Relaxed surfaces of LaZnO (R-3m)

Miller indices refer to the conventional cell with roughly a = 4.0 Å, c = 24.1 Å. A slab's termination, or an adsorbate's site, needn't be the most stable one. Unless it was free, the lattice is the bulk crystal's, which may come from another functional.

A (0001) slab (8 La, 8 O and 8 Zn atoms), relaxed in r2SCAN with the first 8 atoms held:
24
Lattice="4.0333 0 0 0 6.9859 0 0 0 30.4702" pbc="T T F"
O 0 2.329 13.341
O 2.017 5.822 13.341
La 0 0 13.998
La 2.017 3.493 13.998
Zn 2.017 1.164 16.472
Zn 0 4.657 16.472
Zn 0 2.329 17.091
Zn 2.017 5.822 17.091
Zn 0 2.474 7.631
Zn 2.017 4.079 8.036
Zn 0 5.827 8.342
Zn 2.017 0.974 8.461
La 0 2.301 10.911
La 2.017 5.836 10.933
O 2.017 3.487 11.514
O 0 0.014 11.571
La 2.017 3.491 19.41
La 0 6.984 19.409
O 2.017 1.163 20.189
O 0 4.656 20.189
O 2.017 3.491 22.034
O 0 6.985 22.035
La 2.017 1.162 22.458
La 0 4.655 22.458

A (10-17) slab (20 La, 20 O and 20 Zn atoms), relaxed in r2SCAN:
60
Lattice="8.0666 0 0 -2.0167 11.8862 0 0 0 27.9295" pbc="T T F"
Zn 1.582 8.016 8.046
O 0.088 3.737 8.163
O 4.161 3.776 8.17
Zn 3.968 9.108 8.327
La 2.11 4.79 8.404
La 6.17 4.822 8.417
Zn 6.119 9.727 9.506
La 0.089 1.916 9.717
La 4.137 1.911 9.717
Zn 1.994 9.945 9.702
O 2.118 3.119 10.069
O 6.149 3.163 10.069
Zn 4.138 11.1 10.071
Zn -0.062 11.062 10.2
O 2.14 6.028 10.45
O 6.156 6.065 10.422
La 0.104 7.324 10.843
La 4.127 7.302 10.877
Zn 2.143 0.533 12.237
Zn 6.154 0.484 12.186
La 2.124 4.306 12.231
La 6.16 4.315 12.239
O 4.147 5.64 12.573
O 0.107 5.654 12.554
O 0.107 8.553 12.895
O 4.152 8.556 12.891
Zn 0.09 1.693 12.957
Zn 4.17 1.692 12.974
La 2.125 9.862 13.212
La 6.163 9.864 13.2
La 0.112 6.831 14.657
La 4.143 6.827 14.675
Zn 0.098 3.119 14.932
Zn 4.16 3.122 14.908
O 2.126 8.134 14.975
O 6.165 8.138 14.986
O 2.114 11.04 15.324
O 6.169 11.049 15.299
La 2.13 0.497 15.645
La 6.15 0.492 15.641
Zn 2.139 4.284 15.66
Zn 6.158 4.325 15.695
La 2.116 9.362 17.025
La 6.143 9.391 16.998
O 4.151 10.655 17.419
O 0.105 10.627 17.456
Zn 1.921 5.63 17.703
O 2.128 1.642 17.816
O 6.133 1.675 17.808
Zn 6.172 5.585 17.822
La 0.099 2.853 18.17
La 4.121 2.917 18.165
Zn 4.004 6.729 18.159
Zn 0.059 6.989 18.408
La 6.127 0.003 19.468
La 0.134 11.859 19.463
Zn 5.946 7.585 19.552
O 0.125 0.989 19.704
O 4.121 1.086 19.721
Zn 3.547 8.657 19.822
